Relaxed surfaces of Cs6ZnTl6Ge6 (Pa-3)

Miller indices refer to the conventional cell with roughly a = 14.7 Å. A slab's termination, or an adsorbate's site, needn't be the most stable one. Unless it was free, the lattice is the bulk crystal's, which may come from another functional.

A (111) slab (48 Cs, 48 Ge, 48 Tl and 8 Zn atoms), relaxed in r2SCAN with the first 54 atoms held:
152
Lattice="20.9953 0 0 10.4976 18.1825 0 0 0 32.1227" pbc="T T F"
Tl 18.076 5.163 12.713
Tl 28.481 13.073 12.713
Tl 16.429 18.129 12.713
Tl 21.949 8.881 12.935
Tl 17.712 12.916 12.935
Tl 23.325 14.567 12.935
Ge 20.877 4.096 13.475
Ge 28.005 16.032 13.475
Ge 14.104 16.237 13.475
Cs 18.531 1.219 13.903
Cs 2.288 1.525 13.903
Cs 10.674 15.439 13.903
Tl 23.233 5.87 14.049
Tl 14.463 13.31 14.049
Tl 25.291 17.185 14.049
Ge 20.234 6.637 14.195
Ge 26.126 14.205 14.195
Ge 16.626 15.523 14.195
Tl 9.214 4.532 14.27
Tl 12.464 5.713 14.27
Tl 9.816 7.937 14.27
Cs 18.211 9.482 15.073
Cs 24.673 11.03 15.073
Cs 20.102 15.853 15.073
Cs 12.069 1.735 15.361
Cs 5.966 6.863 15.361
Cs 13.459 9.584 15.361
Cs 19.424 4.326 16.761
Cs 28.532 14.659 16.761
Cs 15.03 17.38 16.761
Cs 21.889 8.391 17.05
Cs 17.317 13.213 17.05
Cs 23.78 14.761 17.05
Tl 19.029 0.347 17.853
Tl 1.284 1.529 17.853
Ge 25.365 8.72 17.928
Ge 15.865 10.039 17.928
Tl 11.18 16.306 17.853
Ge 21.757 17.606 17.928
Tl 8.26 0.191 18.074
Tl 16.7 7.058 18.074
Tl 6.533 10.933 18.074
Cs 8.21 4.536 18.22
Cs 12.962 4.842 18.22
Cs 10.321 8.804 18.22
Ge 10.616 1.965 18.647
Ge 6.891 8.006 18.647
Ge 13.986 8.211 18.647
Tl 18.666 9.676 19.188
Tl 24.278 11.327 19.188
Tl 20.042 15.362 19.188
Tl 13.417 0.898 19.41
Tl 4.567 6.114 19.41
Tl 13.509 11.171 19.41
Cs 8.047 2.517 8.147
Cs 14.792 5.711 8.147
Cs 8.654 9.955 8.147
Cs 17.921 0.688 8.605
Cs 2.133 2.319 8.605
Cs 11.439 15.176 8.605
Tl 11.264 4.231 9.289
Ge 21.69 5.544 9.252
Tl 8.53 6.312 9.289
Tl 11.699 7.64 9.289
Ge 14.951 14.809 9.252
Ge 26.344 16.012 9.252
Tl 18.671 6.248 9.529
Tl 27.244 13.045 9.529
Tl 17.071 17.071 9.529
Cs 18.532 10.622 9.746
Cs 23.525 10.738 9.746
Cs 20.928 15.004 9.746
Ge 21.044 8.027 10.002
Ge 17.425 14.126 10.002
Ge 24.517 14.211 10.002
Tl 19.974 3.316 10.619
Tl 29.131 15.64 10.619
Tl 13.88 17.409 10.619
Tl 23.869 6.942 10.797
Tl 15.072 12.223 10.797
Tl 24.044 17.201 10.797
Ge 8.903 4.056 11.311
Ge 13.032 5.682 11.311
Ge 9.559 8.445 11.311
Ge 22.711 4.187 11.49
Ge 13.266 14.603 11.49
Ge 27.009 17.575 11.49
Cs 9.786 0.584 11.677
Zn 20.995 6.086 11.75
Cs 15.596 8.183 11.677
Cs 6.111 9.415 11.677
Zn 15.769 15.14 11.75
Zn 26.223 15.139 11.75
Zn 10.498 6.061 11.84
Cs 14.907 2.694 12.056
Cs 5.378 3.926 12.056
Ge 19.235 7.969 12.054
Cs 11.208 11.563 12.056
Ge 25.471 12.674 12.054
Ge 18.279 15.722 12.054
Ge 11.44 3.674 12.224
Ge 7.959 6.439 12.224
Ge 12.094 8.07 12.224
Ge 20.053 2.387 19.898
Ge 29.897 16.173 19.898
Ge 13.036 17.805 19.898
Cs 5.12 2.135 20.067
Cs 16.586 3.366 20.067
Ge 23.711 8.521 20.069
Ge 16.519 11.57 20.069
Cs 9.787 12.681 20.067
Ge 22.755 16.274 20.069
Zn 0 0 20.283
Cs 21.707 5.476 20.446
Zn 15.768 9.104 20.373
Zn 26.222 9.103 20.373
Cs 14.884 14.828 20.446
Cs 26.394 16.061 20.446
Zn 20.996 18.157 20.373
Ge 8.782 1.874 20.632
Ge 14.982 6.668 20.632
Ge 7.73 9.64 20.632
Ge 18.461 0.379 20.811
Ge 1.595 2.005 20.811
Ge 11.436 15.799 20.811
Tl 17.946 7.043 21.326
Tl 26.918 12.021 21.326
Tl 18.121 17.302 21.326
Tl 11.519 2.745 21.504
Tl 7.115 6.835 21.504
Tl 12.859 8.603 21.504
Ge 17.474 10.032 22.121
Ge 24.566 10.117 22.121
Ge 20.946 16.216 22.121
Cs 21.062 9.239 22.377
Cs 18.465 13.505 22.377
Cs 23.458 13.621 22.377
Tl 24.919 7.172 22.594
Tl 14.747 11.198 22.594
Tl 23.32 17.995 22.594
Tl 20.229 1.83 22.833
Tl 30.291 16.604 22.833
Tl 12.466 17.931 22.833
Ge 9.803 0.517 22.871
Ge 15.646 8.231 22.871
Ge 6.044 9.435 22.871
Cs 8.364 3.742 23.518
Cs 13.572 5.373 23.518
Cs 9.556 9.068 23.518
Cs 16.701 0.35 23.976
Cs 2.45 3.543 23.976
Cs 12.341 14.289 23.976

A (211) slab (48 Cs, 48 Ge, 48 Tl and 8 Zn atoms), relaxed in r2SCAN with the first 86 atoms held:
152
Lattice="20.9953 0 0 0 25.7139 0 0 0 31.7907" pbc="T T F"
Cs 9.781 20.728 12.335
Tl 12.827 16.205 12.43
Tl 18.758 0.937 12.483
Tl 20.042 23.441 12.53
Cs 8.927 5.274 12.624
Tl 11.781 2.273 12.721
Cs 7.713 10.698 12.751
Cs 2.961 10.698 13.057
Tl 3.965 14.648 13.061
Cs 14.175 12.157 13.267
Ge 17.507 17.406 13.428
Tl 5.931 19.637 13.409
Ge 15.628 15.443 13.497
Ge 3.606 17.599 13.496
Ge 8.855 24.014 13.478
Ge 0.118 2.419 13.615
Cs 0.177 16.704 13.633
Ge 1.761 24.014 13.683
Ge 6.128 16.686 13.937
Cs 14.853 22.417 13.862
Tl 2.919 1.159 13.978
Ge 13.02 25.451 13.986
Cs 18.707 4.986 14.07
Cs 2.464 5.274 14.171
Ge 11.377 23.295 14.191
Cs 11.391 9.01 14.251
Cs 5.425 23.587 14.276
Tl 14.793 18.302 14.353
Zn 0 0 14.563
Zn 10.498 0 14.563
Cs 15.57 2.127 14.849
Tl 6.202 7.412 14.773
Ge 9.618 2.419 14.934
Cs 9.604 16.704 14.875
Cs 18.531 20.44 14.954
Ge 7.976 0.263 15.14
Cs 2.288 20.728 15.056
Tl 18.076 24.555 15.147
Ge 14.867 9.028 15.189
Cs 6.142 3.297 15.263
Ge 19.235 1.7 15.443
Cs 20.819 9.01 15.492
Ge 20.877 23.295 15.51
Ge 12.14 1.7 15.648
Ge 17.389 8.115 15.629
Ge 5.367 10.271 15.628
Tl 15.064 6.077 15.717
Ge 3.488 8.308 15.697
Cs 6.82 13.557 15.858
Tl 17.03 11.066 16.064
Cs 18.034 15.016 16.068
Cs 13.282 15.016 16.374
Tl 9.214 23.441 16.405
Cs 12.069 20.44 16.501
Tl 0.953 2.273 16.596
Tl 2.237 24.776 16.642
Tl 8.168 9.509 16.695
Cs 11.214 4.986 16.791
Tl 12.464 24.555 16.799
Ge 4.487 6.152 17.017
Cs 4.532 17.581 16.975
Ge 20.234 25.451 17.035
Ge 13.224 8.115 17.153
Tl 13.781 11.066 17.246
Tl 3.012 10.844 17.402
Tl 9.816 0.937 17.54
Zn 5.249 8.571 17.593
Zn 15.746 8.571 17.593
Tl 0.682 16.205 17.646
Tl 7.486 6.298 17.784
Tl 17.712 6.077 17.941
Ge 18.269 9.028 18.034
Ge 6.01 10.99 18.169
Ge 11.259 17.406 18.151
Cs 5.966 25.275 18.211
Cs 20.278 12.157 18.396
Tl 19.029 18.302 18.388
Tl 2.329 7.634 18.491
Tl 8.26 18.08 18.544
Tl 9.544 14.87 18.591
Cs 19.424 22.417 18.685
Cs 18.211 2.127 18.812
Tl 1.284 19.415 18.781
Cs 13.459 2.127 19.118
Tl 14.463 6.077 19.122
Cs 3.678 3.586 19.328
Cs 0.955 18.528 8.565
Tl 16.761 15.879 8.658
Ge 4.352 17.679 9.071
Ge 6.827 16.793 9.459
Ge 14.033 16.811 9.538
Ge 15.824 18.792 9.503
Tl 4.514 14.688 9.605
Cs 10.349 16.214 9.586
Cs 17.9 21.643 9.759
Cs 0.354 14.342 9.942
Tl 6.502 19.724 10.045
Cs 7.895 23.643 9.958
Cs 2.261 23.279 10.333
Tl 18.621 17.936 10.612
Cs 14.799 0.607 10.931
Ge 14.926 14.673 10.917
Ge 2.711 16.79 11.103
Tl 13.5 19.377 11.302
Tl 3.353 19.698 11.272
Zn 15.684 17.114 11.516
Zn 5.238 17.15 11.499
Tl 11.193 24.806 11.611
Tl 17.911 14.848 11.682
Tl 7.116 14.659 11.799
Ge 7.765 17.584 11.933
Ge 0.761 0.34 12.055
Ge 16.522 19.499 12.096
Tl 8.538 1.178 12.324
Cs 17.862 10.786 12.43
Ge 6.976 8.842 19.549
Tl 16.447 11.059 19.457
Ge 19.378 15.445 19.522
Cs 7.668 21.497 19.525
Ge 5.156 6.868 19.611
Cs 10.589 8.147 19.576
Ge 14.1 8.988 19.604
Cs 4.28 13.962 19.604
Ge 12.258 15.455 19.732
Ge 10.556 19.549 19.679
Tl 13.356 18.295 20.046
Ge 16.591 8.111 20.059
Ge 2.515 16.979 20.116
Ge 0.881 14.78 20.251
Tl 4.227 9.749 20.404
Cs 15.964 15.012 20.49
Cs 12.764 22.111 20.497
Cs 20.1 7.476 20.59
Zn 10.478 17.135 20.664
Zn 20.976 17.201 20.673
Cs 7.885 12.084 21.06
Cs 12.954 12.215 21.087
Tl 7.624 15.929 21.083
Ge 18.455 17.453 21.126
Ge 20.048 19.626 21.057
Ge 10.394 14.688 21.595
Ge 8.677 18.821 21.564
Ge 1.586 18.994 21.712
Tl 19.661 14.953 22.48
Tl 12.662 16.186 22.737
Cs 5.089 18.169 22.67
Tl 11.38 19.323 22.745
Cs 1.557 12.408 22.922
Tl 1.803 16.135 22.913
Ge 9.619 16.807 23.147
Cs 15.763 18.547 23.17
Tl 20.229 18.112 23.674

A (211) slab (48 Cs, 48 Ge, 48 Tl and 8 Zn atoms), relaxed in r2SCAN with the first 86 atoms held:
152
Lattice="20.9953 0 0 0 25.7139 0 0 0 31.7907" pbc="T T F"
Cs 9.781 20.728 12.335
Tl 12.827 16.205 12.43
Tl 18.758 0.937 12.483
Tl 20.042 23.441 12.53
Cs 8.927 5.274 12.624
Tl 11.781 2.273 12.721
Cs 7.713 10.698 12.751
Cs 2.961 10.698 13.057
Tl 3.965 14.648 13.061
Cs 14.175 12.157 13.267
Ge 17.507 17.406 13.428
Tl 5.931 19.637 13.409
Ge 15.628 15.443 13.497
Ge 3.606 17.599 13.496
Ge 8.855 24.014 13.478
Ge 0.118 2.419 13.615
Cs 0.177 16.704 13.633
Ge 1.761 24.014 13.683
Ge 6.128 16.686 13.937
Cs 14.853 22.417 13.862
Tl 2.919 1.159 13.978
Ge 13.02 25.451 13.986
Cs 18.707 4.986 14.07
Cs 2.464 5.274 14.171
Ge 11.377 23.295 14.191
Cs 11.391 9.01 14.251
Cs 5.425 23.587 14.276
Tl 14.793 18.302 14.353
Zn 0 0 14.563
Zn 10.498 0 14.563
Cs 15.57 2.127 14.849
Tl 6.202 7.412 14.773
Ge 9.618 2.419 14.934
Cs 9.604 16.704 14.875
Cs 18.531 20.44 14.954
Ge 7.976 0.263 15.14
Cs 2.288 20.728 15.056
Tl 18.076 24.555 15.147
Ge 14.867 9.028 15.189
Cs 6.142 3.297 15.263
Ge 19.235 1.7 15.443
Cs 20.819 9.01 15.492
Ge 20.877 23.295 15.51
Ge 12.14 1.7 15.648
Ge 17.389 8.115 15.629
Ge 5.367 10.271 15.628
Tl 15.064 6.077 15.717
Ge 3.488 8.308 15.697
Cs 6.82 13.557 15.858
Tl 17.03 11.066 16.064
Cs 18.034 15.016 16.068
Cs 13.282 15.016 16.374
Tl 9.214 23.441 16.405
Cs 12.069 20.44 16.501
Tl 0.953 2.273 16.596
Tl 2.237 24.776 16.642
Tl 8.168 9.509 16.695
Cs 11.214 4.986 16.791
Tl 12.464 24.555 16.799
Ge 4.487 6.152 17.017
Cs 4.532 17.581 16.975
Ge 20.234 25.451 17.035
Ge 13.224 8.115 17.153
Tl 13.781 11.066 17.246
Tl 3.012 10.844 17.402
Tl 9.816 0.937 17.54
Zn 5.249 8.571 17.593
Zn 15.746 8.571 17.593
Tl 0.682 16.205 17.646
Tl 7.486 6.298 17.784
Tl 17.712 6.077 17.941
Ge 18.269 9.028 18.034
Ge 6.01 10.99 18.169
Ge 11.259 17.406 18.151
Cs 5.966 25.275 18.211
Cs 20.278 12.157 18.396
Tl 19.029 18.302 18.388
Tl 2.329 7.634 18.491
Tl 8.26 18.08 18.544
Tl 9.544 14.87 18.591
Cs 19.424 22.417 18.685
Cs 18.211 2.127 18.812
Tl 1.284 19.415 18.781
Cs 13.459 2.127 19.118
Tl 14.463 6.077 19.122
Cs 3.678 3.586 19.328
Cs 0.938 18.493 8.56
Tl 16.749 15.878 8.663
Ge 4.346 17.668 9.071
Ge 6.822 16.792 9.461
Ge 14.022 16.828 9.54
Ge 15.816 18.8 9.511
Tl 4.519 14.677 9.612
Cs 10.351 16.217 9.578
Cs 17.908 21.651 9.769
Cs 0.347 14.277 9.998
Tl 6.49 19.722 10.044
Cs 7.898 23.684 9.959
Cs 2.259 23.291 10.332
Tl 18.617 17.92 10.618
Cs 14.8 0.615 10.932
Ge 14.907 14.683 10.916
Ge 2.71 16.779 11.103
Tl 13.494 19.375 11.32
Tl 3.345 19.693 11.269
Zn 5.236 17.146 11.5
Zn 15.712 17.103 11.501
Tl 11.196 24.806 11.61
Tl 17.89 14.797 11.698
Tl 7.124 14.659 11.803
Ge 7.763 17.58 11.931
Ge 0.762 0.34 12.054
Ge 16.524 19.499 12.098
Tl 8.538 1.177 12.322
Cs 17.711 10.372 12.466
Tl 16.446 11.064 19.449
Ge 6.978 8.844 19.547
Ge 19.38 15.441 19.519
Cs 7.67 21.515 19.521
Ge 5.159 6.871 19.611
Cs 10.589 8.119 19.582
Ge 14.099 8.993 19.598
Cs 4.274 13.953 19.592
Ge 12.258 15.461 19.734
Ge 10.557 19.555 19.674
Tl 13.357 18.31 20.04
Ge 16.591 8.115 20.056
Ge 2.517 16.974 20.112
Ge 0.885 14.774 20.247
Tl 4.228 9.751 20.402
Cs 15.974 14.995 20.514
Cs 12.743 22.196 20.452
Cs 20.098 7.451 20.589
Zn 10.479 17.143 20.659
Zn 20.98 17.197 20.664
Cs 7.888 12.075 21.057
Cs 12.947 12.206 21.068
Tl 7.626 15.933 21.079
Ge 18.458 17.441 21.125
Ge 20.048 19.617 21.059
Ge 10.402 14.702 21.601
Ge 8.683 18.83 21.559
Ge 1.587 18.987 21.711
Tl 19.669 14.941 22.476
Tl 12.671 16.217 22.735
Cs 5.08 18.177 22.666
Tl 11.389 19.345 22.73
Cs 1.566 12.389 22.908
Tl 1.808 16.124 22.908
Ge 9.619 16.82 23.139
Cs 15.797 18.625 23.135
Tl 20.234 18.1 23.673

A (110) slab (24 Cs, 24 Ge, 24 Tl and 4 Zn atoms), relaxed in r2SCAN with the first 32 atoms held:
76
Lattice="14.8459 0 0 0 20.9953 0 0 0 27.4676" pbc="T T F"
Tl 11.874 11.451 11.792
Cs 4.698 13.282 11.826
Ge 12.979 1.643 11.871
Ge 13.146 8.737 11.989
Cs 4.947 18.034 12.003
Tl 2.972 0.682 12.063
Tl 14.654 13.417 12.393
Cs 13.384 5.072 12.68
Ge 1.867 11.259 12.752
Ge 13.146 20.116 12.87
Tl 1.157 8.26 13.075
Tl 1.157 19.029 13.347
Tl 7.615 3.965 13.439
Cs 12.37 16.64 13.397
Cs 2.725 4.532 13.574
Ge 14.223 10.616 13.631
Ge 6.8 15.628 13.836
Cs 10.148 0.717 13.894
Tl 0.192 1.284 14.029
Tl 8.579 7.215 14.121
Cs 4.947 9.604 14.07
Tl 8.579 17.984 14.392
Ge 5.723 6.128 14.597
Ge 9.29 14.985 14.716
Cs 5.961 0.177 14.787
Tl 7.231 12.827 15.074
Tl 10.395 4.567 15.405
Cs 12.37 8.21 15.465
Ge 5.723 17.507 15.479
Ge 5.556 3.606 15.597
Cs 12.12 12.962 15.641
Tl 4.451 14.793 15.676
Cs 1.278 4.37 8.116
Tl 14.708 19.716 8.17
Cs 12.238 16.868 8.369
Ge 0.603 10.5 8.513
Tl 13.63 1.781 8.871
Tl 13.613 12.795 9.205
Ge 1.765 0.86 9.321
Ge 12.979 9.779 9.401
Cs 1.323 15.813 9.575
Tl 0.204 7.663 9.8
Cs 10.032 2.518 9.963
Ge 1.714 12.278 10.215
Tl 11.91 20.236 10.187
Ge 1.908 19.342 10.324
Tl 2.945 9.574 10.411
Cs 9.943 8.46 10.672
Ge 14.238 18.456 11.006
Cs 5.412 6.606 11.096
Zn 14.828 10.525 11.083
Zn 0.043 20.982 11.119
Ge 0.622 2.516 11.202
Cs 8.971 13.704 11.551
Cs 1.548 12.54 15.917
Ge 8.045 2.733 16.265
Zn 7.466 5.262 16.348
Zn 7.406 15.719 16.385
Cs 12.835 19.638 16.371
Ge 6.815 7.788 16.462
Cs 2.52 17.784 16.796
Ge 9.331 6.902 17.144
Tl 10.368 16.67 17.056
Tl 4.487 6.008 17.28
Ge 9.137 13.966 17.253
Cs 2.609 2.73 17.505
Tl 7.627 18.582 17.668
Cs 8.746 10.431 17.892
Ge 9.188 4.389 18.147
Ge 5.556 16.465 18.067
Tl 6.19 13.449 18.262
Tl 6.207 3.468 18.597
Ge 8.026 15.744 18.954
Cs 4.815 9.376 19.098
Tl 7.285 6.528 19.298
Cs 8.701 0.879 19.352
